Relaxed structures: Ca2ZnNBi

In Ca2ZnNBi, a fraction x of the Bi atoms was replaced by Sb. Every composition used one cell of 10 atoms with 2 of these sites, and the atoms and the lattice relaxed.

Ca2ZnNBi (P21/m), relaxed in r2SCAN:
{"group": "P2_1/m", "cell": {"a": 6.973, "b": 4.069, "c": 8.404, "beta": 108.41}, "sites": [["Bi", "2e", 0.3006, 0.25, 0.6929], ["Ca", "2e", 0.181, 0.75, 0.9672], ["Ca", "2e", 0.1902, 0.75, 0.3579], ["N", "2e", 0.1611, 0.25, 0.1644], ["Zn", "2e", 0.4471, 0.25, 0.2339]]}

Ca2ZnNBi (P21/m), relaxed in PBEsol:
{"group": "P2_1/m", "cell": {"a": 6.93, "b": 4.028, "c": 8.324, "beta": 108.42}, "sites": [["Bi", "2e", 0.2965, 0.25, 0.6911], ["Ca", "2e", 0.181, 0.75, 0.9666], ["Ca", "2e", 0.1922, 0.75, 0.3575], ["N", "2e", 0.1609, 0.25, 0.1637], ["Zn", "2e", 0.4478, 0.25, 0.2327]]}

Ca2ZnNBi (P21/m), relaxed in HSE06:
{"group": "P2_1/m", "cell": {"a": 7.025, "b": 4.071, "c": 8.402, "beta": 108.26}, "sites": [["Bi", "2e", 0.3016, 0.25, 0.6931], ["Ca", "2e", 0.178, 0.75, 0.966], ["Ca", "2e", 0.1867, 0.75, 0.3575], ["N", "2e", 0.1611, 0.25, 0.1646], ["Zn", "2e", 0.4461, 0.25, 0.2337]]}

Ca2ZnNBi (P21/m), relaxed in HSEsol:
{"group": "P2_1/m", "cell": {"a": 6.951, "b": 4.033, "c": 8.295, "beta": 108.22}, "sites": [["Bi", "2e", 0.3019, 0.25, 0.6934], ["Ca", "2e", 0.1795, 0.75, 0.967], ["Ca", "2e", 0.1864, 0.75, 0.358], ["N", "2e", 0.1608, 0.25, 0.1648], ["Zn", "2e", 0.4464, 0.25, 0.2349]]}

Ca4Zn2N2BiSb (Pm), relaxed in PBEsol:
{"group": "Pm", "cell": {"a": 6.884, "b": 4.009, "c": 8.246, "beta": 108.16}, "sites": [["Bi", "1a", 0.2981, 0, 0.6913], ["Ca", "1a", 0.8099, 0, 0.6374], ["Ca", "1a", 0.8182, 0, 0.0342], ["Ca", "1b", 0.1845, 0.5, 0.9688], ["Ca", "1b", 0.1849, 0.5, 0.3583], ["N", "1a", 0.1619, 0, 0.1663], ["N", "1b", 0.8418, 0.5, 0.8354], ["Sb", "1b", 0.695, 0.5, 0.3046], ["Zn", "1a", 0.4515, 0, 0.239], ["Zn", "1b", 0.5542, 0.5, 0.7649]]}

Ca4Zn2N2BiSb (Pm), relaxed in HSE06:
{"group": "Pm", "cell": {"a": 6.983, "b": 4.048, "c": 8.337, "beta": 108.07}, "sites": [["Bi", "1a", 0.302, 0, 0.6928], ["Ca", "1a", 0.8146, 0, 0.6384], ["Ca", "1a", 0.8213, 0, 0.0347], ["Ca", "1b", 0.1809, 0.5, 0.358], ["Ca", "1b", 0.181, 0.5, 0.9678], ["N", "1a", 0.1625, 0, 0.1667], ["N", "1b", 0.8407, 0.5, 0.8349], ["Sb", "1b", 0.692, 0.5, 0.3035], ["Zn", "1a", 0.45, 0, 0.2387], ["Zn", "1b", 0.5551, 0.5, 0.7646]]}

Ca4Zn2N2BiSb (Pm), relaxed in HSEsol:
{"group": "Pm", "cell": {"a": 6.912, "b": 4.01, "c": 8.234, "beta": 108.05}, "sites": [["Bi", "1a", 0.3022, 0, 0.6931], ["Ca", "1a", 0.8148, 0, 0.638], ["Ca", "1a", 0.8199, 0, 0.0338], ["Ca", "1b", 0.1807, 0.5, 0.3583], ["Ca", "1b", 0.1824, 0.5, 0.9688], ["N", "1a", 0.1622, 0, 0.1668], ["N", "1b", 0.841, 0.5, 0.8346], ["Sb", "1b", 0.6916, 0.5, 0.3033], ["Zn", "1a", 0.4502, 0, 0.2398], ["Zn", "1b", 0.5548, 0.5, 0.7634]]}

Ca2ZnNSb (P21/m), relaxed in r2SCAN:
{"group": "P2_1/m", "cell": {"a": 6.89, "b": 4.023, "c": 8.278, "beta": 108.09}, "sites": [["Ca", "2e", 0.1838, 0.75, 0.3623], ["Ca", "2e", 0.1843, 0.75, 0.9679], ["N", "2e", 0.1612, 0.25, 0.1669], ["Sb", "2e", 0.3077, 0.25, 0.6961], ["Zn", "2e", 0.4503, 0.25, 0.2399]]}

Ca2ZnNSb (P21/m), relaxed in HSEsol:
{"group": "P2_1/m", "cell": {"a": 6.871, "b": 3.988, "c": 8.173, "beta": 107.88}, "sites": [["Ca", "2e", 0.18, 0.75, 0.3621], ["Ca", "2e", 0.1829, 0.75, 0.9677], ["N", "2e", 0.1606, 0.25, 0.1671], ["Sb", "2e", 0.3085, 0.25, 0.696], ["Zn", "2e", 0.4492, 0.25, 0.2412]]}
